Relaxed surfaces of C3Nb4Al2 (P63/mmc)

Miller indices refer to the conventional cell with roughly a = 3.1 Å, c = 29.4 Å. A slab's termination, or an adsorbate's site, needn't be the most stable one. Unless it was free, the lattice is the bulk crystal's, which may come from another functional.

A (0001) slab with H added as an adsorbate (12 Al, 18 C, 1 H and 24 Nb atoms), relaxed in r2SCAN with the first 48 atoms held:
55
Lattice="0 5.4256 0 -4.6987 2.7128 0 0 0 41.6847" pbc="T T F"
Al -3.132 1.809 6.141
Al 0 1.809 6.141
Al -1.566 4.521 6.141
Nb 0 0 8.387
Nb -1.566 2.713 8.387
Nb -3.132 5.426 8.387
C -1.566 0.904 9.575
C -3.132 3.617 9.575
C 0 3.617 9.575
Nb -3.132 1.809 10.879
Nb 0 1.809 10.879
Nb -1.566 4.521 10.879
C 0 0 12.219
C -1.566 2.713 12.219
C -3.132 5.426 12.219
Nb -1.566 0.904 13.558
Nb -3.132 3.617 13.558
Nb 0 3.617 13.558
C -3.132 1.809 14.863
C 0 1.809 14.863
C -1.566 4.521 14.863
Nb 0 0 16.045
Nb -1.566 2.713 16.045
Nb -3.132 5.426 16.045
Al -1.566 0.904 18.297
Al -3.132 3.617 18.297
Al 0 3.617 18.297
Al -1.566 0.904 20.887
Al -3.132 3.617 20.887
Al 0 3.617 20.887
Nb 0 0 23.139
Nb -1.566 2.713 23.139
Nb -3.132 5.426 23.139
C -3.132 1.809 24.322
C 0 1.809 24.322
C -1.566 4.521 24.322
Nb -1.566 0.904 25.627
Nb -3.132 3.617 25.627
Nb 0 3.617 25.627
C 0 0 26.966
C -1.566 2.713 26.966
C -3.132 5.426 26.966
Nb -3.132 1.809 28.305
Nb 0 1.809 28.305
Nb -1.566 4.521 28.305
C -1.566 0.904 29.61
C -3.132 3.617 29.61
C 0 3.617 29.61
Nb -4.698 2.713 30.798
Nb -1.566 2.712 30.798
Nb -3.134 5.426 30.798
Al -3.129 1.81 32.976
Al -4.698 4.517 32.976
Al -1.566 4.521 33.076
H -1.563 4.519 34.664

A (0001) slab with H added as an adsorbate (12 Al, 18 C, 1 H and 24 Nb atoms), relaxed in r2SCAN with the first 48 atoms held:
55
Lattice="0 5.4256 0 -4.6987 2.7128 0 0 0 41.6847" pbc="T T F"
Al -3.132 1.809 6.141
Al 0 1.809 6.141
Al -1.566 4.521 6.141
Nb 0 0 8.387
Nb -1.566 2.713 8.387
Nb -3.132 5.426 8.387
C -1.566 0.904 9.575
C -3.132 3.617 9.575
C 0 3.617 9.575
Nb -3.132 1.809 10.879
Nb 0 1.809 10.879
Nb -1.566 4.521 10.879
C 0 0 12.219
C -1.566 2.713 12.219
C -3.132 5.426 12.219
Nb -1.566 0.904 13.558
Nb -3.132 3.617 13.558
Nb 0 3.617 13.558
C -3.132 1.809 14.863
C 0 1.809 14.863
C -1.566 4.521 14.863
Nb 0 0 16.045
Nb -1.566 2.713 16.045
Nb -3.132 5.426 16.045
Al -1.566 0.904 18.297
Al -3.132 3.617 18.297
Al 0 3.617 18.297
Al -1.566 0.904 20.887
Al -3.132 3.617 20.887
Al 0 3.617 20.887
Nb 0 0 23.139
Nb -1.566 2.713 23.139
Nb -3.132 5.426 23.139
C -3.132 1.809 24.322
C 0 1.809 24.322
C -1.566 4.521 24.322
Nb -1.566 0.904 25.627
Nb -3.132 3.617 25.627
Nb 0 3.617 25.627
C 0 0 26.966
C -1.566 2.713 26.966
C -3.132 5.426 26.966
Nb -3.132 1.809 28.305
Nb 0 1.809 28.305
Nb -1.566 4.521 28.305
C -1.566 0.904 29.61
C -3.132 3.617 29.61
C 0 3.617 29.61
Nb -1.548 2.706 30.807
Nb -3.132 5.433 30.806
Nb -0.002 5.419 30.771
Al -3.099 2.077 32.991
Al -0.078 1.459 33.114
Al -1.857 4.639 33.097
H -1.281 5.862 34.216

A (0001) slab (12 Al, 18 C and 24 Nb atoms), relaxed in r2SCAN with the first 48 atoms held:
54
Lattice="0 5.4256 0 -4.6987 2.7128 0 0 0 41.6847" pbc="T T F"
Al -3.132 1.809 6.141
Al 0 1.809 6.141
Al -1.566 4.521 6.141
Nb 0 0 8.387
Nb -1.566 2.713 8.387
Nb -3.132 5.426 8.387
C -1.566 0.904 9.575
C -3.132 3.617 9.575
C 0 3.617 9.575
Nb -3.132 1.809 10.879
Nb 0 1.809 10.879
Nb -1.566 4.521 10.879
C 0 0 12.219
C -1.566 2.713 12.219
C -3.132 5.426 12.219
Nb -1.566 0.904 13.558
Nb -3.132 3.617 13.558
Nb 0 3.617 13.558
C -3.132 1.809 14.863
C 0 1.809 14.863
C -1.566 4.521 14.863
Nb 0 0 16.045
Nb -1.566 2.713 16.045
Nb -3.132 5.426 16.045
Al -1.566 0.904 18.297
Al -3.132 3.617 18.297
Al 0 3.617 18.297
Al -1.566 0.904 20.887
Al -3.132 3.617 20.887
Al 0 3.617 20.887
Nb 0 0 23.139
Nb -1.566 2.713 23.139
Nb -3.132 5.426 23.139
C -3.132 1.809 24.322
C 0 1.809 24.322
C -1.566 4.521 24.322
Nb -1.566 0.904 25.627
Nb -3.132 3.617 25.627
Nb 0 3.617 25.627
C 0 0 26.966
C -1.566 2.713 26.966
C -3.132 5.426 26.966
Nb -3.132 1.809 28.305
Nb 0 1.809 28.305
Nb -1.566 4.521 28.305
C -1.566 0.904 29.61
C -3.132 3.617 29.61
C 0 3.617 29.61
Nb -4.698 2.713 30.797
Nb -1.566 2.712 30.797
Nb -3.134 5.426 30.799
Al -3.125 1.817 33.036
Al -0.004 1.798 33.036
Al -1.569 4.523 33.036

A (0001) slab (12 Al, 18 C and 24 Nb atoms), relaxed in HSE06+D4 with the first 48 atoms held:
54
Lattice="0 5.4256 0 -4.6987 2.7128 0 0 0 41.6847" pbc="T T F"
Al -3.132 1.809 6.141
Al 0 1.809 6.141
Al -1.566 4.521 6.141
Nb 0 0 8.387
Nb -1.566 2.713 8.387
Nb -3.132 5.426 8.387
C -1.566 0.904 9.575
C -3.132 3.617 9.575
C 0 3.617 9.575
Nb -3.132 1.809 10.879
Nb 0 1.809 10.879
Nb -1.566 4.521 10.879
C 0 0 12.219
C -1.566 2.713 12.219
C -3.132 5.426 12.219
Nb -1.566 0.904 13.558
Nb -3.132 3.617 13.558
Nb 0 3.617 13.558
C -3.132 1.809 14.863
C 0 1.809 14.863
C -1.566 4.521 14.863
Nb 0 0 16.045
Nb -1.566 2.713 16.045
Nb -3.132 5.426 16.045
Al -1.566 0.904 18.297
Al -3.132 3.617 18.297
Al 0 3.617 18.297
Al -1.566 0.904 20.887
Al -3.132 3.617 20.887
Al 0 3.617 20.887
Nb 0 0 23.139
Nb -1.566 2.713 23.139
Nb -3.132 5.426 23.139
C -3.132 1.809 24.322
C 0 1.809 24.322
C -1.566 4.521 24.322
Nb -1.566 0.904 25.627
Nb -3.132 3.617 25.627
Nb 0 3.617 25.627
C 0 0 26.966
C -1.566 2.713 26.966
C -3.132 5.426 26.966
Nb -3.132 1.809 28.305
Nb 0 1.809 28.305
Nb -1.566 4.521 28.305
C -1.566 0.904 29.61
C -3.132 3.617 29.61
C 0 3.617 29.61
Nb 0 0 30.759
Nb -1.566 2.713 30.759
Nb -3.132 5.426 30.759
Al -3.132 1.809 32.98
Al 0 1.809 32.98
Al -1.566 4.521 32.98

A (0001) slab with H added as an adsorbate (12 Al, 18 C, 1 H and 24 Nb atoms), relaxed in HSE06+D4 with the first 48 atoms held:
55
Lattice="0 5.4256 0 -4.6987 2.7128 0 0 0 41.6847" pbc="T T F"
Al -3.132 1.809 6.141
Al 0 1.809 6.141
Al -1.566 4.521 6.141
Nb 0 0 8.387
Nb -1.566 2.713 8.387
Nb -3.132 5.426 8.387
C -1.566 0.904 9.575
C -3.132 3.617 9.575
C 0 3.617 9.575
Nb -3.132 1.809 10.879
Nb 0 1.809 10.879
Nb -1.566 4.521 10.879
C 0 0 12.219
C -1.566 2.713 12.219
C -3.132 5.426 12.219
Nb -1.566 0.904 13.558
Nb -3.132 3.617 13.558
Nb 0 3.617 13.558
C -3.132 1.809 14.863
C 0 1.809 14.863
C -1.566 4.521 14.863
Nb 0 0 16.045
Nb -1.566 2.713 16.045
Nb -3.132 5.426 16.045
Al -1.566 0.904 18.297
Al -3.132 3.617 18.297
Al 0 3.617 18.297
Al -1.566 0.904 20.887
Al -3.132 3.617 20.887
Al 0 3.617 20.887
Nb 0 0 23.139
Nb -1.566 2.713 23.139
Nb -3.132 5.426 23.139
C -3.132 1.809 24.322
C 0 1.809 24.322
C -1.566 4.521 24.322
Nb -1.566 0.904 25.627
Nb -3.132 3.617 25.627
Nb 0 3.617 25.627
C 0 0 26.966
C -1.566 2.713 26.966
C -3.132 5.426 26.966
Nb -3.132 1.809 28.305
Nb 0 1.809 28.305
Nb -1.566 4.521 28.305
C -1.566 0.904 29.61
C -3.132 3.617 29.61
C 0 3.617 29.61
Nb -4.696 2.714 30.762
Nb -1.566 2.71 30.762
Nb -3.135 5.427 30.762
Al -3.131 1.809 32.912
Al 0 1.808 32.912
Al -1.568 4.522 33.009
H -1.567 4.522 34.596
